Relaxed structures from a DFT study of an adatom of Se on the Se face on free-standing monolayer MoSSe (Janus 2H)

They can include metastable forms and reference structures, such as a clean host or a free molecule. Learned potentials proposed many of the starting structures, and made any amorphous part.

A slab (Mo36S36Se37, charge -2), relaxed in rev-vdW-DF2:
109
Lattice="19.416 0 0 -9.708 16.8147 0 0 0 19" pbc="T T F"
Se 9.702 14.948 6.705
Se 0 1.856 9.035
Se -1.617 4.665 9.048
Se 1.617 4.664 9.048
Se -3.238 7.472 9.049
Se 0 7.473 9.043
Se 3.238 7.472 9.049
Se -4.859 10.28 9.048
Se -1.618 10.276 9.043
Se 1.618 10.276 9.043
Se 4.859 10.28 9.047
Se -6.483 13.084 9.035
Se -3.242 13.08 9.048
Se 0 13.08 9.049
Se 3.242 13.08 9.047
Se 6.482 13.084 9.035
Se 9.708 13.117 8.964
Se -8.123 15.862 8.966
Se 8.123 15.861 8.964
Se 3.229 1.852 9.053
Se 6.466 1.865 9.061
Se 9.708 1.868 9.059
Se 12.949 1.865 9.061
Se 16.187 1.852 9.053
Se 4.852 4.666 9.054
Se 8.09 4.671 9.059
Se 11.326 4.671 9.059
Se 14.564 4.666 9.054
Se 6.475 7.478 9.054
Se 9.708 7.48 9.06
Se 12.941 7.478 9.054
Se 8.101 10.29 9.052
Se 11.315 10.29 9.052
Se -4.872 15.883 9.053
Se -1.624 15.881 9.054
Se 1.623 15.881 9.054
Se 4.872 15.883 9.053
Mo 8.109 14.024 10.732
Mo 11.307 14.023 10.732
Mo 9.708 16.792 10.732
Mo -1.617 2.799 10.752
Mo 1.617 2.799 10.752
Mo 4.848 2.803 10.764
Mo 8.088 2.801 10.765
Mo 11.328 2.801 10.765
Mo 14.567 2.803 10.764
Mo -3.232 5.606 10.756
Mo 0 5.609 10.752
Mo 3.232 5.606 10.756
Mo 6.468 5.607 10.761
Mo 9.708 5.607 10.765
Mo 12.948 5.607 10.761
Mo -4.851 8.411 10.756
Mo -1.616 8.409 10.751
Mo 1.616 8.408 10.751
Mo 4.851 8.411 10.755
Mo 8.087 8.412 10.764
Mo 11.329 8.412 10.764
Mo -6.475 11.213 10.752
Mo -3.233 11.208 10.752
Mo 0 11.208 10.751
Mo 3.233 11.208 10.751
Mo 6.475 11.212 10.752
Mo 9.708 11.22 10.778
Mo -4.858 14.013 10.752
Mo -1.619 14.008 10.756
Mo 1.619 14.008 10.756
Mo 4.857 14.013 10.752
Mo -6.481 16.81 10.779
Mo -3.239 16.81 10.764
Mo 0 16.81 10.761
Mo 3.239 16.81 10.764
Mo 6.481 16.81 10.778
S 0 1.853 12.275
S 3.226 1.869 12.295
S 6.466 1.865 12.295
S 9.708 1.864 12.295
S 12.95 1.865 12.295
S 16.19 1.869 12.295
S -1.612 4.668 12.285
S 1.612 4.668 12.285
S 4.847 4.674 12.293
S 8.086 4.673 12.295
S 11.329 4.673 12.295
S 14.569 4.674 12.293
S -3.232 7.476 12.287
S 0 7.475 12.285
S 3.232 7.476 12.287
S 6.466 7.478 12.293
S 9.708 7.48 12.295
S 12.95 7.478 12.293
S -4.853 10.282 12.285
S -1.616 10.275 12.285
S 1.616 10.275 12.285
S 4.853 10.282 12.285
S 8.084 10.284 12.294
S 11.331 10.284 12.294
S -6.486 13.086 12.275
S -3.241 13.074 12.285
S 0 13.073 12.287
S 3.241 13.074 12.285
S 6.486 13.086 12.275
S 9.708 13.096 12.284
S -8.106 15.871 12.284
S -4.858 15.871 12.295
S -1.619 15.873 12.293
S 1.619 15.873 12.293
S 4.859 15.871 12.295
S 8.106 15.871 12.284
